Relaxed structures: Pm-3m VTc(111) on R3m MoS2(0001)

4 cells of VTc(111) on 7 of MoS2(0001), with [1-10] along [41-50]; the film is strained by −1.0% and −1.0% in the plane and +1.2% along its normal. The learned potential PET-MAD placed the film on the substrate, for up to three pairs of terminations. DFT then relaxed up to 6 Å on each side of the interface, with the rest of the substrate held and the rest of the film rigid, and the same atoms of each slab alone.

The interface (28 Mo, 56 S, 28 Tc and 28 V atoms), relaxed in r2SCAN+rVV10:
140
Lattice="-1.5888 8.2555 0 -6.3551 -5.5037 0 0 0 48" pbc="T T F"
S -6.357 -1.825 6.793
S -3.18 -1.825 6.793
S -4.768 0.927 6.793
S -1.591 0.926 6.793
S -6.357 3.678 6.793
S -3.18 3.678 6.793
S -1.591 6.43 6.793
Mo -4.769 -2.743 8.348
Mo -6.358 0.008 8.348
Mo -3.18 0.008 8.348
Mo -0.003 0.009 8.348
Mo -4.769 2.76 8.348
Mo -1.591 2.76 8.348
Mo -3.18 5.512 8.348
S -6.357 -1.824 9.901
S -3.18 -1.824 9.901
S -4.768 0.928 9.901
S -1.591 0.928 9.901
S -6.357 3.679 9.901
S -3.179 3.679 9.901
S -1.591 6.431 9.901
S -4.766 -2.752 12.936
S -6.355 0 12.936
S -3.178 0 12.936
S 0 0 12.936
S -4.766 2.752 12.936
S -1.589 2.752 12.936
S -3.178 5.504 12.936
Mo -6.355 -3.669 14.491
Mo -4.766 -0.917 14.491
Mo -1.589 -0.917 14.491
Mo -6.355 1.835 14.491
Mo -3.178 1.835 14.491
Mo -4.766 4.586 14.491
Mo -1.589 4.586 14.491
S -4.766 -2.752 16.046
S -6.355 0 16.046
S -3.178 0 16.046
S 0 0 16.046
S -4.766 2.752 16.046
S -1.589 2.752 16.046
S -3.178 5.504 16.046
S -6.355 -3.669 19.139
S -4.766 -0.917 19.139
S -1.589 -0.917 19.139
S -6.355 1.835 19.139
S -3.178 1.835 19.139
S -4.766 4.586 19.139
S -1.589 4.586 19.139
Mo -6.355 -1.835 20.693
Mo -3.178 -1.835 20.693
Mo -4.766 0.917 20.693
Mo -1.589 0.917 20.693
Mo -6.355 3.669 20.693
Mo -3.178 3.669 20.693
Mo -1.589 6.421 20.693
S -6.355 -3.669 22.248
S -4.766 -0.917 22.248
S -1.589 -0.917 22.248
S -6.355 1.835 22.248
S -3.178 1.835 22.248
S -4.766 4.586 22.248
S -1.589 4.586 22.248
S -3.165 -1.84 25.232
S -4.756 0.92 25.241
S -6.348 3.658 25.246
S -1.568 6.414 25.243
S -6.385 -1.887 25.299
S -1.593 0.969 25.296
S -3.109 3.649 25.294
Mo -4.76 -2.749 26.794
Mo -6.336 -0.048 26.797
Mo -3.159 0 26.793
Mo -0.028 0.006 26.797
Mo -4.718 2.77 26.801
Mo -3.167 5.484 26.794
Mo -1.583 2.747 26.878
S -4.761 0.952 28.289
S -6.377 3.641 28.289
S -1.535 6.395 28.291
S -3.164 -1.842 28.355
S -6.19 -1.819 28.618
S -1.629 0.782 28.598
S -3.259 3.784 28.62
Tc -1.572 2.747 30.019
Tc -4.766 -0.07 30.348
Tc -5.485 4.123 30.354
Tc -2.397 6.917 30.352
V -5.539 -2.346 31.054
V -2.4 0.476 31.056
V -6.334 1.828 31.093
V -3.122 4.609 31.052
Tc -6.355 -4.575 31.93
Tc -7.139 -0.489 31.93
Tc -3.927 2.289 31.93
Tc -3.156 -1.84 31.985
V -1.562 2.757 32.725
V -4.738 0.002 32.796
V -5.535 4.138 32.797
V -2.365 6.881 32.797
Tc -6.331 1.837 33.64
Tc -5.539 -2.295 33.665
Tc -2.362 0.464 33.666
Tc -3.149 4.589 33.665
V -6.333 -4.566 34.51
V -3.152 -1.824 34.523
V -7.126 -0.455 34.514
V -3.937 2.309 34.513
Tc -4.745 0.014 35.395
Tc -1.562 2.762 35.391
Tc -5.535 4.134 35.396
Tc -2.354 6.892 35.396
V -5.53 -2.271 36.284
V -2.353 0.481 36.284
V -6.325 1.857 36.284
V -3.147 4.609 36.284
Tc -6.324 -4.564 37.159
Tc -3.147 -1.813 37.159
Tc -7.119 -0.437 37.159
Tc -3.941 2.315 37.159
V -4.737 0.022 37.99
V -1.56 2.774 37.99
V -5.532 4.15 37.99
V -2.354 6.902 37.99
Tc -5.53 -2.272 38.89
Tc -2.352 0.48 38.89
Tc -6.324 1.856 38.89
Tc -3.147 4.608 38.89
V -6.321 -4.564 39.814
V -3.144 -1.812 39.814
V -7.116 -0.436 39.814
V -3.938 2.316 39.814
Tc -4.735 0.023 40.534
Tc -1.557 2.775 40.534
Tc -5.529 4.151 40.534
Tc -2.352 6.902 40.534
V -5.529 -2.271 41.28
V -2.352 0.481 41.28
V -6.323 1.857 41.28
V -3.146 4.609 41.28

The strained slab of Pm-3m VTc(111) alone (28 Tc and 28 V atoms), relaxed in r2SCAN+rVV10:
56
Lattice="-1.5888 8.2555 0 -6.3551 -5.5037 0 0 0 24" pbc="T T F"
Tc -4.752 -0.02 6.513
Tc -1.574 2.731 6.513
Tc -5.546 4.107 6.513
Tc -2.368 6.858 6.513
V -5.543 -2.302 7.244
V -2.365 0.45 7.244
V -6.337 1.826 7.244
V -3.16 4.578 7.244
Tc -6.344 -4.615 8.038
Tc -3.166 -1.862 8.038
Tc -7.138 -0.487 8.039
Tc -3.96 2.265 8.038
V -4.75 -0.016 8.87
V -1.573 2.736 8.869
V -5.545 4.112 8.869
V -2.367 6.864 8.869
Tc -5.544 -2.306 9.78
Tc -2.366 0.446 9.78
Tc -6.338 1.822 9.78
Tc -3.161 4.574 9.78
V -6.337 -4.595 10.663
V -3.159 -1.843 10.663
V -7.131 -0.467 10.663
V -3.954 2.285 10.663
Tc -4.748 -0.008 11.537
Tc -1.57 2.744 11.537
Tc -5.542 4.12 11.537
Tc -2.365 6.872 11.537
V -5.537 -2.284 12.432
V -2.359 0.467 12.432
V -6.331 1.843 12.432
V -3.154 4.595 12.432
Tc -6.331 -4.578 13.307
Tc -3.153 -1.826 13.307
Tc -7.125 -0.45 13.307
Tc -3.947 2.302 13.307
V -4.744 0.009 14.138
V -1.566 2.761 14.138
V -5.538 4.137 14.138
V -2.361 6.888 14.138
Tc -5.536 -2.285 15.038
Tc -2.359 0.467 15.038
Tc -6.331 1.843 15.038
Tc -3.153 4.594 15.038
V -6.328 -4.577 15.962
V -3.15 -1.825 15.962
V -7.122 -0.449 15.962
V -3.945 2.302 15.962
Tc -4.741 0.009 16.682
Tc -1.564 2.761 16.682
Tc -5.536 4.137 16.682
Tc -2.358 6.889 16.682
V -5.535 -2.285 17.428
V -2.358 0.467 17.428
V -6.33 1.843 17.428
V -3.152 4.595 17.428

The interface (28 Mo, 56 S, 28 Tc and 28 V atoms), relaxed in r2SCAN+rVV10:
140
Lattice="-1.5888 8.2555 0 -6.3551 -5.5037 0 0 0 48" pbc="T T F"
S -6.357 -1.825 6.834
S -3.18 -1.825 6.834
S -4.768 0.927 6.834
S -1.591 0.926 6.834
S -6.357 3.678 6.834
S -3.18 3.678 6.834
S -1.591 6.43 6.834
Mo -4.769 -2.743 8.388
Mo -6.358 0.008 8.388
Mo -3.18 0.008 8.388
Mo -0.003 0.009 8.388
Mo -4.769 2.76 8.388
Mo -1.591 2.76 8.388
Mo -3.18 5.512 8.388
S -6.357 -1.824 9.942
S -3.18 -1.824 9.942
S -4.768 0.928 9.942
S -1.591 0.928 9.942
S -6.357 3.679 9.942
S -3.179 3.679 9.942
S -1.591 6.431 9.942
S -4.766 -2.752 12.977
S -6.355 0 12.977
S -3.178 0 12.977
S 0 0 12.977
S -4.766 2.752 12.977
S -1.589 2.752 12.977
S -3.178 5.504 12.977
Mo -6.355 -3.669 14.531
Mo -4.766 -0.917 14.531
Mo -1.589 -0.917 14.531
Mo -6.355 1.835 14.531
Mo -3.178 1.835 14.531
Mo -4.766 4.586 14.531
Mo -1.589 4.586 14.531
S -4.766 -2.752 16.086
S -6.355 0 16.086
S -3.178 0 16.086
S 0 0 16.086
S -4.766 2.752 16.086
S -1.589 2.752 16.086
S -3.178 5.504 16.086
S -6.355 -3.669 19.18
S -4.766 -0.917 19.18
S -1.589 -0.917 19.18
S -6.355 1.835 19.18
S -3.178 1.835 19.18
S -4.766 4.586 19.18
S -1.589 4.586 19.18
Mo -6.355 -1.835 20.734
Mo -3.178 -1.835 20.734
Mo -4.766 0.917 20.734
Mo -1.589 0.917 20.734
Mo -6.355 3.669 20.734
Mo -3.178 3.669 20.734
Mo -1.589 6.421 20.734
S -6.355 -3.669 22.289
S -4.766 -0.917 22.289
S -1.589 -0.917 22.289
S -6.355 1.835 22.289
S -3.178 1.835 22.289
S -4.766 4.586 22.289
S -1.589 4.586 22.289
S -6.298 -1.882 25.253
S -1.588 0.913 25.264
S -4.763 0.987 25.258
S -1.657 6.392 25.257
S -3.154 -1.89 25.361
S -6.324 3.708 25.368
S -3.232 3.666 25.371
Mo -6.36 -0.009 26.735
Mo -3.233 -0.018 26.794
Mo -7.907 2.707 26.805
Mo -1.566 2.798 26.8
Mo -4.744 -2.722 26.922
Mo -4.809 2.747 26.93
Mo -3.157 5.47 26.926
S -1.598 0.916 28.195
S -6.391 -1.742 28.393
S -4.83 0.823 28.382
S -1.479 6.4 28.389
S -3.006 -1.719 28.659
S -3.155 3.483 28.66
S -6.523 3.75 28.662
V -4.861 -2.001 30.117
V -5.33 2.248 30.119
V -2.402 5.2 30.153
V -1.544 0.897 30.448
Tc -5.494 -4.161 31.005
Tc -2.373 -1.396 31.006
Tc -6.303 -0.012 30.987
Tc -3.132 2.774 31.017
V -3.949 0.412 31.869
V -0.77 3.211 31.892
V -4.724 4.568 31.9
V -1.516 7.322 31.887
Tc -4.733 -1.856 32.711
Tc -5.501 2.282 32.713
Tc -2.341 5.059 32.718
Tc -1.54 0.911 32.804
V -6.305 -0.009 33.621
V -5.51 -4.133 33.66
V -2.338 -1.389 33.656
V -3.142 2.748 33.654
Tc -3.935 0.447 34.474
Tc -0.748 3.223 34.476
Tc -4.721 4.587 34.476
Tc -1.529 7.331 34.477
V -4.726 -1.838 35.359
V -1.544 0.913 35.361
V -5.512 2.282 35.358
V -2.334 5.045 35.357
Tc -5.509 -4.117 36.246
Tc -2.332 -1.365 36.246
Tc -6.304 0.011 36.246
Tc -3.126 2.763 36.246
V -3.921 0.469 37.115
V -0.744 3.22 37.115
V -4.715 4.596 37.115
V -1.538 7.348 37.115
Tc -4.715 -1.824 37.976
Tc -1.537 0.928 37.976
Tc -5.509 2.304 37.976
Tc -2.331 5.056 37.976
V -5.509 -4.118 38.876
V -2.332 -1.366 38.876
V -6.304 0.01 38.876
V -3.126 2.762 38.876
Tc -3.92 0.468 39.717
Tc -0.742 3.22 39.717
Tc -4.714 4.596 39.717
Tc -1.537 7.347 39.717
V -4.715 -1.827 40.514
V -1.537 0.925 40.514
V -5.509 2.301 40.514
V -2.331 5.053 40.514
Tc -5.51 -4.121 41.245
Tc -2.332 -1.37 41.245
Tc -6.304 0.006 41.245
Tc -3.127 2.758 41.245

The strained slab of Pm-3m VTc(111) alone (28 Tc and 28 V atoms), relaxed in r2SCAN+rVV10:
56
Lattice="-1.5888 8.2555 0 -6.3551 -5.5037 0 0 0 24" pbc="T T F"
V -4.734 -1.871 6.513
V -1.556 0.881 6.513
V -5.528 2.257 6.513
V -2.351 5.009 6.513
Tc -5.532 -4.173 7.247
Tc -2.354 -1.421 7.247
Tc -6.326 -0.045 7.247
Tc -3.148 2.707 7.247
V -3.945 0.408 7.973
V -0.767 3.16 7.973
V -4.739 4.536 7.973
V -1.561 7.288 7.973
Tc -4.735 -1.874 8.919
Tc -1.558 0.878 8.919
Tc -5.529 2.254 8.919
Tc -2.352 5.006 8.919
V -5.527 -4.16 9.784
V -2.349 -1.408 9.784
V -6.321 -0.032 9.784
V -3.144 2.72 9.784
Tc -3.935 0.435 10.665
Tc -0.758 3.187 10.665
Tc -4.73 4.563 10.665
Tc -1.552 7.315 10.665
V -4.729 -1.856 11.53
V -1.552 0.896 11.53
V -5.524 2.272 11.53
V -2.346 5.023 11.53
Tc -5.518 -4.134 12.43
Tc -2.341 -1.382 12.43
Tc -6.312 -0.006 12.43
Tc -3.135 2.745 12.43
V -3.93 0.451 13.299
V -0.752 3.203 13.299
V -4.724 4.579 13.299
V -1.547 7.331 13.299
Tc -4.723 -1.841 14.159
Tc -1.546 0.911 14.159
Tc -5.518 2.287 14.159
Tc -2.34 5.039 14.159
V -5.518 -4.135 15.06
V -2.34 -1.383 15.06
V -6.312 -0.007 15.06
V -3.135 2.745 15.06
Tc -3.928 0.451 15.901
Tc -0.751 3.203 15.901
Tc -4.723 4.579 15.901
Tc -1.545 7.33 15.901
V -4.723 -1.844 16.698
V -1.546 0.908 16.698
V -5.518 2.284 16.698
V -2.34 5.036 16.698
Tc -5.518 -4.138 17.428
Tc -2.341 -1.387 17.428
Tc -6.313 -0.011 17.428
Tc -3.135 2.741 17.428
